Relaxed structures: Fm-3m LiCl(100) on P-3m1 CaMg2As2(0001)

6 cells of LiCl(100) on 5 of CaMg2As2(0001), with [01-1] along [1-100]; the film is strained by +4.5% and +0.5% in the plane and −1.5% along its normal. The learned potential PET-MAD placed the film on the substrate, for up to three pairs of terminations. DFT then relaxed up to 6 Å on each side of the interface, with the rest of the substrate held and the rest of the film rigid, and the same atoms of each slab alone.

The interface (30 As, 15 Ca, 48 Cl, 48 Li and 30 Mg atoms), relaxed in r2SCAN+rVV10:
171
Lattice="0 7.5092 0 -10.8386 -3.7546 0 0 0 53.76" pbc="T T F"
Mg -8.674 -2.499 7.272
Mg -6.506 1.256 7.272
Mg -2.171 1.256 7.272
Mg -4.338 5.011 7.272
Mg -0.003 5.011 7.272
As -6.505 -1.248 7.891
As -8.673 2.506 7.891
As -4.337 2.506 7.891
As -0.002 2.506 7.891
As -2.17 6.261 7.891
Ca -10.835 -3.75 9.725
Ca -8.667 0.004 9.725
Ca -4.332 0.004 9.725
Ca -6.5 3.759 9.725
Ca -2.164 3.759 9.725
As -8.671 -2.504 11.473
As -6.503 1.251 11.473
As -2.167 1.251 11.473
As -4.335 5.006 11.473
As 0 5.006 11.473
Mg -6.503 -1.252 12.291
Mg -8.671 2.503 12.291
Mg -4.335 2.503 12.291
Mg 0 2.503 12.291
Mg -2.168 6.258 12.291
Mg -8.671 -2.503 14.193
Mg -6.503 1.251 14.193
Mg -2.168 1.252 14.193
Mg -4.335 5.006 14.193
Mg 0 5.006 14.193
As -6.503 -1.252 15.012
As -8.671 2.503 15.012
As -4.335 2.503 15.012
As 0 2.503 15.012
As -2.168 6.258 15.012
Ca -8.671 0 16.792
Ca -4.335 0 16.792
Ca 0 0 16.792
Ca -6.503 3.755 16.792
Ca -2.168 3.755 16.792
As -8.671 -2.503 18.572
As -6.503 1.251 18.572
As -2.168 1.252 18.572
As -4.335 5.006 18.572
As 0 5.006 18.572
Mg -6.503 -1.252 19.39
Mg -8.671 2.503 19.39
Mg -4.335 2.503 19.39
Mg 0 2.503 19.39
Mg -2.168 6.258 19.39
Mg -8.671 -2.503 21.292
Mg -6.503 1.251 21.292
Mg -2.168 1.252 21.292
Mg -4.335 5.006 21.292
Mg 0 5.006 21.292
As -10.838 -1.253 22.117
As -6.498 -1.253 22.11
As -8.677 2.502 22.111
As -4.336 2.502 22.116
As -2.168 6.257 22.111
Ca -8.666 -0.003 23.872
Ca -4.322 0.003 23.877
Ca -0.016 0.003 23.88
Ca -6.507 3.753 23.873
Ca -2.168 3.756 23.9
As -8.59 -2.507 25.687
As -6.581 1.249 25.678
As -2.167 1.292 25.718
As -4.287 4.996 25.73
As -0.056 4.997 25.733
Mg -10.756 -1.252 26.367
Mg -6.418 -1.225 26.357
Mg -8.754 2.522 26.354
Mg -4.417 2.504 26.366
Mg -2.175 6.326 26.395
Li -8.027 -2.678 28.619
Li -0.25 4.79 28.608
Li -7.196 1.07 28.681
Li -4.1 4.771 28.651
Cl -6.03 -1.075 28.885
Cl -9.71 -1.021 28.902
Cl -9.174 2.676 28.882
Cl -5.518 2.738 28.907
Cl -2.186 6.611 28.956
Cl -2.196 2.973 29.088
Li -3.725 1.1 29.167
Li -0.678 1.11 29.156
Cl -7.578 0.903 31.427
Cl -7.64 4.658 31.431
Li -5.87 -0.995 31.492
Li -9.439 -0.912 31.461
Cl -3.994 0.89 31.494
Cl -0.385 0.892 31.489
Li -9.352 2.767 31.489
Li -5.8 2.848 31.46
Li -2.193 2.986 31.498
Cl -4.029 4.74 31.477
Cl -0.349 4.737 31.479
Li -2.187 6.508 31.536
Cl -9.416 -0.946 33.974
Cl -5.803 -0.946 33.974
Li -7.61 0.931 33.974
Li -3.997 0.931 33.974
Li -0.384 0.931 33.974
Cl -9.416 2.809 33.974
Cl -5.803 2.809 33.974
Cl -2.19 2.809 33.974
Li -7.61 4.686 33.974
Li -3.997 4.686 33.974
Li -0.384 4.686 33.974
Cl -2.19 6.563 33.974
Li -9.416 -0.946 36.478
Li -5.803 -0.946 36.478
Cl -7.61 0.931 36.478
Cl -3.997 0.931 36.478
Cl -0.384 0.931 36.478
Li -9.416 2.809 36.478
Li -5.803 2.809 36.478
Li -2.19 2.809 36.478
Cl -7.61 4.686 36.478
Cl -3.997 4.686 36.478
Cl -0.384 4.686 36.478
Li -2.19 6.563 36.478
Cl -9.416 -0.946 38.983
Cl -5.803 -0.946 38.983
Li -7.61 0.931 38.983
Li -3.997 0.931 38.983
Li -0.384 0.931 38.983
Cl -9.416 2.809 38.983
Cl -5.803 2.809 38.983
Cl -2.19 2.809 38.983
Li -7.61 4.686 38.983
Li -3.997 4.686 38.983
Li -0.384 4.686 38.983
Cl -2.19 6.563 38.983
Li -9.416 -0.946 41.487
Li -5.803 -0.946 41.487
Cl -7.61 0.931 41.487
Cl -3.997 0.931 41.487
Cl -0.384 0.931 41.487
Li -9.416 2.809 41.487
Li -5.803 2.809 41.487
Li -2.19 2.809 41.487
Cl -7.61 4.686 41.487
Cl -3.997 4.686 41.487
Cl -0.384 4.686 41.487
Li -2.19 6.563 41.487
Cl -9.417 -0.949 43.963
Cl -5.804 -0.949 43.963
Li -7.598 0.939 44.027
Li -3.985 0.939 44.027
Li -0.372 0.939 44.027
Cl -9.417 2.805 43.963
Cl -5.804 2.805 43.963
Cl -2.191 2.805 43.963
Li -7.598 4.694 44.027
Li -3.985 4.694 44.027
Li -0.372 4.694 44.027
Cl -2.191 6.56 43.963
Li -9.413 -0.942 46.359
Li -5.8 -0.942 46.359
Li -9.413 2.813 46.359
Li -5.8 2.813 46.359
Li -2.187 2.813 46.359
Li -2.187 6.568 46.359
Cl -7.607 0.928 46.533
Cl -3.994 0.928 46.533
Cl -0.381 0.928 46.533
Cl -7.607 4.683 46.533
Cl -3.994 4.683 46.533
Cl -0.381 4.683 46.533

The strained slab of Fm-3m LiCl(100) alone (48 Cl and 48 Li atoms), relaxed in r2SCAN+rVV10:
96
Lattice="0 7.5092 0 -10.8386 -3.7546 0 0 0 30.72" pbc="T T F"
Cl -9.415 -0.95 6.558
Cl -5.802 -0.95 6.558
Cl -9.415 2.805 6.558
Cl -5.802 2.805 6.558
Cl -2.189 2.805 6.558
Cl -2.189 6.56 6.558
Li -7.609 0.932 6.732
Li -3.996 0.932 6.732
Li -0.383 0.932 6.732
Li -7.609 4.687 6.732
Li -3.996 4.687 6.732
Li -0.383 4.687 6.732
Li -9.415 -0.946 9.065
Li -5.803 -0.946 9.065
Cl -7.608 0.929 9.127
Cl -3.995 0.929 9.127
Cl -0.382 0.929 9.127
Li -9.415 2.809 9.065
Li -5.803 2.809 9.065
Li -2.19 2.809 9.065
Cl -7.608 4.684 9.127
Cl -3.995 4.684 9.127
Cl -0.382 4.684 9.127
Li -2.19 6.564 9.065
Cl -9.415 -0.946 11.603
Cl -5.802 -0.946 11.603
Li -7.609 0.932 11.603
Li -3.996 0.932 11.603
Li -0.383 0.932 11.603
Cl -9.415 2.809 11.603
Cl -5.802 2.809 11.603
Cl -2.189 2.809 11.603
Li -7.609 4.686 11.603
Li -3.996 4.686 11.603
Li -0.383 4.686 11.603
Cl -2.189 6.564 11.603
Li -9.415 -0.946 14.107
Li -5.802 -0.946 14.107
Cl -7.609 0.932 14.107
Cl -3.996 0.932 14.107
Cl -0.383 0.932 14.107
Li -9.415 2.809 14.107
Li -5.802 2.809 14.107
Li -2.189 2.809 14.107
Cl -7.609 4.686 14.107
Cl -3.996 4.686 14.107
Cl -0.383 4.686 14.107
Li -2.189 6.564 14.107
Cl -9.415 -0.946 16.612
Cl -5.802 -0.946 16.612
Li -7.609 0.932 16.612
Li -3.996 0.932 16.612
Li -0.383 0.932 16.612
Cl -9.415 2.809 16.612
Cl -5.802 2.809 16.612
Cl -2.189 2.809 16.612
Li -7.609 4.686 16.612
Li -3.996 4.686 16.612
Li -0.383 4.686 16.612
Cl -2.189 6.564 16.612
Li -9.415 -0.946 19.116
Li -5.802 -0.946 19.116
Cl -7.609 0.932 19.116
Cl -3.996 0.932 19.116
Cl -0.383 0.932 19.116
Li -9.415 2.809 19.116
Li -5.802 2.809 19.116
Li -2.189 2.809 19.116
Cl -7.609 4.686 19.116
Cl -3.996 4.686 19.116
Cl -0.383 4.686 19.116
Li -2.189 6.564 19.116
Cl -9.415 -0.949 21.592
Cl -5.803 -0.949 21.592
Cl -9.415 2.806 21.592
Cl -5.803 2.806 21.592
Cl -2.19 2.806 21.592
Cl -2.19 6.56 21.592
Li -7.597 0.94 21.656
Li -3.984 0.94 21.656
Li -0.371 0.94 21.656
Li -7.597 4.694 21.656
Li -3.984 4.694 21.656
Li -0.371 4.694 21.656
Li -9.412 -0.941 23.988
Li -5.799 -0.941 23.988
Li -9.412 2.813 23.988
Li -5.799 2.813 23.988
Li -2.186 2.813 23.988
Li -2.186 6.568 23.988
Cl -7.606 0.929 24.162
Cl -3.993 0.929 24.162
Cl -0.38 0.929 24.162
Cl -7.606 4.683 24.162
Cl -3.993 4.683 24.162
Cl -0.38 4.683 24.162
